Relaxed structures from a DFT study of Au on Si's site at the 90° Shockley partial in Si (Fd-3m)

They can include metastable forms and reference structures, such as a clean host or a free molecule. Learned potentials proposed many of the starting structures, and made any amorphous part.

The defect in the dipole's cell (AuSi575, charge +1), relaxed in r2SCAN:
576
Lattice="18.8602 -18.9094 0.0129 21.0645 18.9094 -0.0214 0 0 15.3992" pbc="T T T"
Si 19.64 -16.151 0.014
Si 21.828 -15.348 0.017
Si 15.066 -13.001 0.014
Si 21.738 -12.991 0.013
Si 17.289 -12.206 0.016
Si 23.923 -12.162 0.013
Si 10.549 -9.866 0.018
Si 17.26 -9.84 0.014
Si 23.899 -9.82 0.011
Si 19.487 -9.055 0.013
Si 19.518 -6.694 0.015
Si 26.129 -6.699 0.008
Si 8.261 -5.885 0.01
Si 15.071 -5.897 0.008
Si 21.746 -5.904 0.014
Si 28.343 -5.937 0.031
Si 15.17 -3.531 0.008
Si 21.851 -3.546 0.017
Si 3.681 -2.759 0.015
Si 17.445 -2.757 0.01
Si 24.085 -2.755 0.015
Si 17.744 -0.407 0.018
Si 1.081 0.396 0.018
Si 19.985 0.397 0.004
Si 20.261 2.747 0.012
Si 26.997 2.716 0.003
Si 34.004 2.701 0.013
Si 7.34 2.791 0.001
Si 13.745 2.895 0.017
Si 22.51 3.543 0.016
Si 36.218 3.543 0
Si 15.954 3.605 0.009
Si 29.356 5.833 0.031
Si 16.017 5.941 0.006
Si 22.619 5.902 0.009
Si 31.604 6.64 0.005
Si 18.228 6.709 0.004
Si 24.862 6.678 0.014
Si 24.894 9.045 0.005
Si 18.251 9.055 0
Si 13.841 9.843 0.004
Si 20.458 9.848 -0.003
Si 27.13 9.824 0.014
Si 13.817 12.187 0.027
Si 20.425 12.203 -0.011
Si 27.106 12.201 -0.001
Si 22.633 12.994 -0.009
Si 22.538 15.352 -0.015
Si 28.396 -3.596 0.055
Si 30.596 -2.831 0.148
Si 3.347 -0.4 0.075
Si 7.63 0.428 0.07
Si 29.307 3.436 0.071
Si 13.351 0.612 0.266
Si 31.134 -0.612 0.783
Si 11.137 0.616 1.257
Si 33.354 -0.609 1.691
Si 11.721 -3.424 1.807
Si 10.579 2.868 1.76
Si 16.32 -16.149 1.934
Si 18.522 -15.348 1.939
Si 18.42 -12.991 1.937
Si 25.023 -12.961 1.923
Si 13.895 -12.257 1.939
Si 20.628 -12.2 1.936
Si 13.892 -9.864 1.931
Si 20.595 -9.845 1.935
Si 27.186 -9.823 1.908
Si 16.132 -9.064 1.941
Si 29.405 -9.103 1.926
Si 9.431 -9.042 1.945
Si 22.804 -9.045 1.937
Si 29.404 -6.785 1.935
Si 16.166 -6.688 1.944
Si 22.831 -6.696 1.937
Si 9.436 -6.637 1.931
Si 18.413 -5.909 1.942
Si 25.046 -5.914 1.932
Si 11.688 -5.824 1.871
Si 25.133 -3.563 1.94
Si 4.836 -3.538 1.945
Si 18.517 -3.545 1.947
Si 33.757 -2.903 1.925
Si 20.768 -2.753 1.94
Si 14.059 -2.701 1.912
Si 21.03 -0.4 1.936
Si 27.582 -0.432 1.944
Si 23.292 0.396 1.905
Si 37.688 0.398 1.88
Si 23.609 2.744 1.938
Si 4.074 2.759 1.931
Si 16.968 2.755 1.939
Si 32.727 3.382 1.933
Si 19.195 3.545 1.939
Si 25.897 3.505 1.948
Si 6.226 3.606 1.904
Si 12.713 3.73 1.922
Si 32.718 5.799 1.924
Si 19.299 5.9 1.93
Si 25.982 5.878 1.938
Si 12.735 6.038 1.928
Si 14.948 6.743 1.926
Si 21.523 6.696 1.933
Si 8.341 6.764 1.863
Si 28.267 9.031 1.941
Si 14.952 9.074 1.927
Si 21.558 9.056 1.925
Si 17.154 9.845 1.922
Si 23.782 9.845 1.927
Si 17.12 12.187 1.915
Si 23.758 12.21 1.92
Si 19.31 12.988 1.912
Si 25.982 13.004 1.925
Si 19.212 15.339 1.9
Si 21.397 16.142 1.904
Si 21.067 18.499 1.903
Si 31.594 -6.014 2.004
Si 27.347 -2.79 1.969
Si 7.059 -2.707 1.955
Si 14.532 -0.372 2.012
Si 4.478 0.413 1.996
Si 16.751 0.401 1.966
Si 30.375 2.648 2.045
Si 28.245 6.633 1.969
Si 31.583 -3.691 2.064
Si 6.791 -0.341 2.105
Si 29.767 0.353 2.371
Si 11.237 -0.342 3.466
Si 34.295 0.346 3.669
Si 9.467 3.68 3.696
Si 26.087 -9.075 3.84
Si 12.777 -9.031 3.848
Si 12.793 -6.631 3.827
Si 10.661 -2.649 3.756
Si 36.589 -0.418 3.773
Si 1.092 0.401 3.83
Si 26.502 0.371 3.832
Si 33.993 2.706 3.825
Si 13.686 2.784 3.83
Si 36.214 3.534 3.831
Si 9.449 6.005 3.764
Si 18.24 9.035 3.845
Si 20.447 9.836 3.849
Si 20.416 12.193 3.839
Si 27.148 12.25 3.848
Si 22.622 12.984 3.841
Si 22.52 15.341 3.831
Si 18.118 16.143 3.827
Si 19.645 -16.148 3.863
Si 21.831 -15.345 3.867
Si 15.067 -13.01 3.857
Si 21.732 -12.995 3.862
Si 17.29 -12.214 3.861
Si 23.924 -12.198 3.858
Si 10.549 -9.87 3.865
Si 23.887 -9.855 3.857
Si 17.263 -9.849 3.86
Si 19.488 -9.062 3.86
Si 19.52 -6.702 3.861
Si 26.09 -6.748 3.853
Si 28.304 -6.047 3.851
Si 15.055 -5.87 3.867
Si 21.743 -5.907 3.861
Si 8.324 -5.805 3.865
Si 28.327 -3.741 3.864
Si 21.845 -3.552 3.861
Si 34.832 -3.621 3.868
Si 15.128 -3.493 3.874
Si 8.312 -3.389 3.854
Si 3.656 -2.768 3.858
Si 24.07 -2.761 3.86
Si 17.421 -2.743 3.873
Si 3.327 -0.408 3.86
Si 17.719 -0.393 3.933
Si 24.286 -0.407 3.854
Si 13.435 0.426 3.906
Si 19.987 0.398 3.893
Si 20.268 2.749 3.866
Si 26.981 2.7 3.898
Si 7.293 2.891 3.856
Si 22.517 3.544 3.862
Si 15.903 3.554 3.858
Si 29.355 5.826 3.922
Si 15.994 5.908 3.853
Si 22.627 5.907 3.857
Si 31.608 6.635 3.858
Si 18.21 6.686 3.853
Si 24.872 6.69 3.858
Si 11.643 6.767 3.851
Si 11.641 9.085 3.855
Si 24.909 9.063 3.852
Si 13.859 9.807 3.864
Si 27.151 9.856 3.861
Si 13.851 12.127 3.884
Si 16.028 12.947 3.852
Si 30.461 -2.877 3.994
Si 29.317 3.431 3.989
Si 7.701 0.6 4.122
Si 29.891 -0.636 4.535
Si 9.906 0.606 5.125
Si 27.694 -0.623 5.564
Si 10.444 2.85 5.629
Si 11.712 -3.434 5.742
Si 33.446 -0.436 5.678
Si 37.711 0.397 5.695
Si 8.354 6.743 5.714
Si 21.11 18.508 5.736
Si 16.303 -16.155 5.781
Si 18.51 -15.357 5.788
Si 18.413 -12.999 5.789
Si 25.02 -12.948 5.796
Si 13.943 -12.206 5.783
Si 20.622 -12.21 5.789
Si 20.586 -9.854 5.788
Si 13.917 -9.83 5.771
Si 27.192 -9.834 5.759
Si 22.794 -9.063 5.782
Si 29.399 -9.074 5.789
Si 9.43 -9.049 5.792
Si 16.152 -9.048 5.783
Si 29.399 -6.753 5.793
Si 16.181 -6.681 5.781
Si 22.814 -6.718 5.786
Si 9.435 -6.647 5.787
Si 31.608 -6.024 5.813
Si 18.426 -5.906 5.786
Si 25.024 -5.949 5.778
Si 11.682 -5.833 5.766
Si 31.593 -3.706 5.841
Si 4.818 -3.551 5.777
Si 25.084 -3.615 5.786
Si 18.531 -3.547 5.787
Si 27.292 -2.907 5.768
Si 20.781 -2.751 5.789
Si 33.712 -2.802 5.761
Si 7.027 -2.709 5.77
Si 14.02 -2.695 5.823
Si 21.063 -0.402 5.808
Si 4.309 0.404 5.816
Si 23.3 0.404 5.798
Si 4.075 2.77 5.781
Si 16.954 2.752 5.79
Si 23.599 2.753 5.795
Si 19.189 3.538 5.788
Si 25.872 3.528 5.799
Si 32.864 3.51 5.783
Si 6.233 3.627 5.8
Si 12.658 3.582 5.757
Si 12.703 5.928 5.763
Si 19.295 5.897 5.781
Si 25.972 5.893 5.791
Si 32.788 5.882 5.775
Si 14.917 6.689 5.78
Si 21.523 6.688 5.782
Si 28.23 6.655 5.822
Si 14.943 9.026 5.785
Si 21.555 9.049 5.774
Si 28.261 9.044 5.794
Si 17.149 9.81 5.771
Si 23.78 9.835 5.777
Si 17.131 12.151 5.761
Si 23.751 12.2 5.767
Si 19.313 12.984 5.763
Si 25.972 12.993 5.769
Si 19.227 15.341 5.753
Si 21.412 16.146 5.759
Si 6.521 -0.375 5.881
Si 16.594 0.409 5.859
Si 30.642 2.68 5.883
Si 14.27 -0.334 5.954
Si 31.268 0.375 6.092
Si 9.812 -0.373 7.311
Si 10.409 -2.682 7.598
Si 36.735 -0.414 7.647
Si 26.777 0.331 7.57
Si 34.531 0.37 7.576
Si 9.463 3.674 7.588
Si 9.44 5.998 7.642
Si 19.638 -16.151 7.717
Si 21.827 -15.35 7.718
Si 15.074 -12.996 7.713
Si 21.736 -12.993 7.714
Si 17.295 -12.202 7.716
Si 23.921 -12.164 7.713
Si 10.55 -9.867 7.718
Si 17.263 -9.837 7.714
Si 23.897 -9.823 7.71
Si 12.787 -9.054 7.699
Si 19.489 -9.053 7.714
Si 26.104 -9.043 7.685
Si 12.816 -6.667 7.677
Si 19.52 -6.692 7.716
Si 26.125 -6.704 7.7
Si 8.26 -5.884 7.71
Si 15.072 -5.896 7.709
Si 21.748 -5.903 7.713
Si 28.339 -5.943 7.712
Si 28.386 -3.602 7.716
Si 34.825 -3.639 7.657
Si 8.185 -3.51 7.698
Si 15.172 -3.529 7.71
Si 21.851 -3.544 7.717
Si 3.682 -2.758 7.718
Si 17.447 -2.755 7.714
Si 24.084 -2.754 7.706
Si 17.751 -0.405 7.728
Si 24.458 -0.414 7.662
Si 1.078 0.396 7.729
Si 19.996 0.396 7.721
Si 20.264 2.747 7.717
Si 27.03 2.689 7.682
Si 34.024 2.703 7.705
Si 7.338 2.79 7.701
Si 13.744 2.895 7.719
Si 22.514 3.541 7.721
Si 36.23 3.549 7.699
Si 15.953 3.606 7.712
Si 29.37 5.811 7.733
Si 16.016 5.942 7.71
Si 22.619 5.9 7.712
Si 31.612 6.639 7.7
Si 11.644 6.74 7.683
Si 18.227 6.709 7.706
Si 24.863 6.676 7.717
Si 24.894 9.044 7.707
Si 11.643 9.064 7.688
Si 18.25 9.055 7.702
Si 13.854 9.809 7.71
Si 20.457 9.849 7.699
Si 27.129 9.828 7.717
Si 13.842 12.138 7.721
Si 20.425 12.204 7.691
Si 27.104 12.204 7.701
Si 16.03 12.935 7.673
Si 22.633 12.995 7.694
Si 22.539 15.354 7.689
Si 18.117 16.132 7.672
Si 30.606 -2.89 7.783
Si 3.345 -0.399 7.78
Si 7.625 0.427 7.77
Si 29.345 3.4 7.757
Si 13.349 0.613 7.967
Si 31.19 -0.654 8.215
Si 11.134 0.616 8.957
Si 33.348 -0.614 9.322
Si 11.721 -3.425 9.508
Si 10.577 2.868 9.461
Si 16.32 -16.149 9.64
Si 18.522 -15.347 9.643
Si 18.421 -12.991 9.639
Si 25.023 -12.958 9.623
Si 13.899 -12.259 9.637
Si 20.629 -12.2 9.638
Si 13.894 -9.865 9.63
Si 20.597 -9.844 9.636
Si 27.186 -9.818 9.607
Si 16.134 -9.064 9.641
Si 29.403 -9.093 9.625
Si 9.433 -9.044 9.644
Si 22.806 -9.044 9.636
Si 29.399 -6.767 9.628
Si 16.169 -6.687 9.644
Si 22.834 -6.694 9.636
Si 9.437 -6.638 9.631
Si 18.417 -5.907 9.643
Si 25.049 -5.911 9.625
Si 11.688 -5.825 9.571
Si 25.134 -3.562 9.63
Si 4.835 -3.536 9.647
Si 18.524 -3.542 9.649
Si 33.774 -2.898 9.597
Si 20.779 -2.751 9.644
Si 27.346 -2.792 9.632
Si 14.058 -2.701 9.612
Si 27.649 -0.451 9.602
Si 21.078 -0.402 9.643
Si 23.366 0.385 9.609
Si 37.692 0.398 9.612
Si 23.63 2.738 9.635
Si 4.075 2.761 9.633
Si 16.968 2.756 9.641
Si 32.743 3.378 9.624
Si 19.194 3.546 9.641
Si 25.923 3.486 9.633
Si 6.226 3.608 9.605
Si 12.711 3.73 9.623
Si 32.723 5.797 9.62
Si 19.298 5.901 9.632
Si 25.992 5.864 9.631
Si 12.734 6.039 9.63
Si 14.949 6.74 9.635
Si 21.522 6.697 9.633
Si 8.342 6.768 9.563
Si 28.269 9.026 9.638
Si 14.954 9.07 9.64
Si 21.557 9.057 9.627
Si 17.155 9.846 9.625
Si 23.782 9.846 9.628
Si 17.12 12.189 9.617
Si 23.757 12.21 9.622
Si 19.312 12.988 9.616
Si 25.981 13.007 9.626
Si 19.213 15.338 9.604
Si 21.398 16.143 9.611
Si 21.07 18.501 9.625
Si 31.605 -6.05 9.679
Si 31.613 -3.726 9.696
Si 7.058 -2.707 9.656
Si 14.531 -0.372 9.714
Si 4.477 0.414 9.699
Si 16.749 0.402 9.669
Si 30.418 2.587 9.741
Si 28.253 6.625 9.661
Si 6.791 -0.34 9.807
Si 29.889 0.226 9.861
Si 11.235 -0.341 11.164
Si 34.199 0.321 11.371
Si 9.468 3.684 11.396
Si 26.1 -9.053 11.539
Si 12.778 -9.034 11.547
Si 12.794 -6.633 11.526
Si 10.661 -2.649 11.455
Si 36.533 -0.422 11.481
Si 1.097 0.404 11.542
Si 33.975 2.693 11.528
Si 13.686 2.784 11.529
Si 36.203 3.524 11.535
Si 9.45 6.01 11.465
Si 18.239 9.038 11.547
Si 24.912 9.059 11.547
Si 20.415 12.193 11.542
Si 27.149 12.249 11.546
Si 22.622 12.985 11.543
Si 22.52 15.341 11.535
Si 18.108 16.146 11.526
Si 19.647 -16.145 11.567
Si 21.834 -15.34 11.569
Si 15.059 -13.018 11.558
Si 21.737 -12.988 11.563
Si 17.285 -12.218 11.562
Si 23.931 -12.187 11.558
Si 10.55 -9.872 11.564
Si 17.261 -9.852 11.561
Si 23.897 -9.84 11.557
Si 19.488 -9.062 11.561
Si 19.524 -6.701 11.562
Si 26.105 -6.718 11.551
Si 28.324 -6 11.55
Si 15.056 -5.871 11.566
Si 21.751 -5.905 11.562
Si 8.324 -5.805 11.564
Si 28.346 -3.667 11.553
Si 34.819 -3.614 11.56
Si 15.13 -3.493 11.573
Si 21.861 -3.549 11.564
Si 8.312 -3.389 11.554
Si 30.518 -2.886 11.573
Si 3.656 -2.767 11.561
Si 24.095 -2.76 11.564
Si 17.424 -2.743 11.573
Si 3.331 -0.407 11.568
Si 17.726 -0.394 11.628
Si 24.376 -0.414 11.573
Si 13.432 0.426 11.605
Si 19.999 0.396 11.583
Si 26.639 0.357 11.56
Si 20.275 2.748 11.562
Si 27.005 2.703 11.596
Si 7.295 2.893 11.556
Si 22.526 3.54 11.555
Si 15.902 3.555 11.561
Si 29.365 5.814 11.608
Si 15.994 5.908 11.559
Si 22.63 5.904 11.553
Si 31.61 6.632 11.552
Si 18.209 6.688 11.554
Si 24.877 6.683 11.55
Si 11.642 6.775 11.551
Si 11.637 9.097 11.555
Si 13.853 9.822 11.571
Si 20.447 9.837 11.55
Si 27.152 9.856 11.555
Si 13.84 12.152 11.593
Si 16.023 12.954 11.551
Si 29.332 3.41 11.664
Si 7.704 0.603 11.822
Au 29.873 -0.578 12.186
Si 9.908 0.608 12.824
Si 10.446 2.852 13.328
Si 11.711 -3.435 13.44
Si 33.285 -0.464 13.383
Si 37.681 0.392 13.39
Si 8.357 6.752 13.414
Si 21.092 18.508 13.436
Si 16.295 -16.158 13.483
Si 18.505 -15.358 13.489
Si 18.411 -12.999 13.489
Si 25.023 -12.942 13.496
Si 13.929 -12.222 13.484
Si 20.622 -12.207 13.489
Si 20.589 -9.851 13.488
Si 13.908 -9.841 13.471
Si 27.194 -9.823 13.46
Si 9.43 -9.051 13.49
Si 16.146 -9.055 13.483
Si 22.799 -9.056 13.483
Si 29.398 -9.058 13.487
Si 16.179 -6.686 13.48
Si 22.824 -6.709 13.488
Si 29.39 -6.729 13.497
Si 9.435 -6.648 13.486
Si 31.58 -5.961 13.505
Si 18.425 -5.909 13.484
Si 25.038 -5.933 13.484
Si 11.682 -5.834 13.464
Si 4.82 -3.553 13.477
Si 25.112 -3.595 13.496
Si 31.559 -3.604 13.549
Si 18.534 -3.549 13.484
Si 27.332 -2.867 13.504
Si 20.785 -2.753 13.486
Si 33.711 -2.798 13.466
Si 7.029 -2.709 13.469
Si 14.019 -2.696 13.521
Si 27.721 -0.572 13.451
Si 21.072 -0.403 13.497
Si 4.318 0.408 13.517
Si 23.315 0.403 13.486
Si 16.956 2.749 13.487
Si 4.08 2.772 13.481
Si 23.602 2.753 13.49
Si 19.191 3.538 13.482
Si 25.874 3.528 13.493
Si 32.838 3.481 13.488
Si 6.237 3.631 13.5
Si 12.659 3.585 13.455
Si 12.703 5.931 13.461
Si 19.297 5.897 13.478
Si 25.973 5.893 13.486
Si 32.766 5.865 13.478
Si 14.915 6.698 13.482
Si 21.524 6.688 13.477
Si 28.232 6.654 13.508
Si 14.937 9.04 13.49
Si 21.557 9.048 13.472
Si 28.261 9.043 13.486
Si 17.146 9.816 13.472
Si 23.783 9.833 13.473
Si 17.123 12.158 13.463
Si 23.753 12.197 13.465
Si 19.307 12.986 13.463
Si 25.974 12.992 13.468
Si 19.215 15.343 13.453
Si 21.403 16.146 13.459
Si 6.527 -0.374 13.581
Si 14.268 -0.334 13.65
Si 16.592 0.407 13.551
Si 30.584 2.675 13.6
Si 31.092 0.36 14.024
Si 9.815 -0.373 15.01
Si 10.41 -2.682 15.297
Si 36.677 -0.418 15.328
Si 34.441 0.359 15.268
Si 9.465 3.677 15.287
Si 9.441 6 15.34
Si 12.784 -9.055 15.398
Si 26.107 -9.038 15.388
Si 12.815 -6.668 15.376
Si 34.806 -3.636 15.375
Si 8.187 -3.511 15.397
Si 24.405 -0.409 15.385
Si 26.698 0.367 15.352
Si 11.645 6.743 15.379
Si 11.641 9.068 15.384
Si 16.02 12.941 15.375
Si 18.101 16.134 15.372
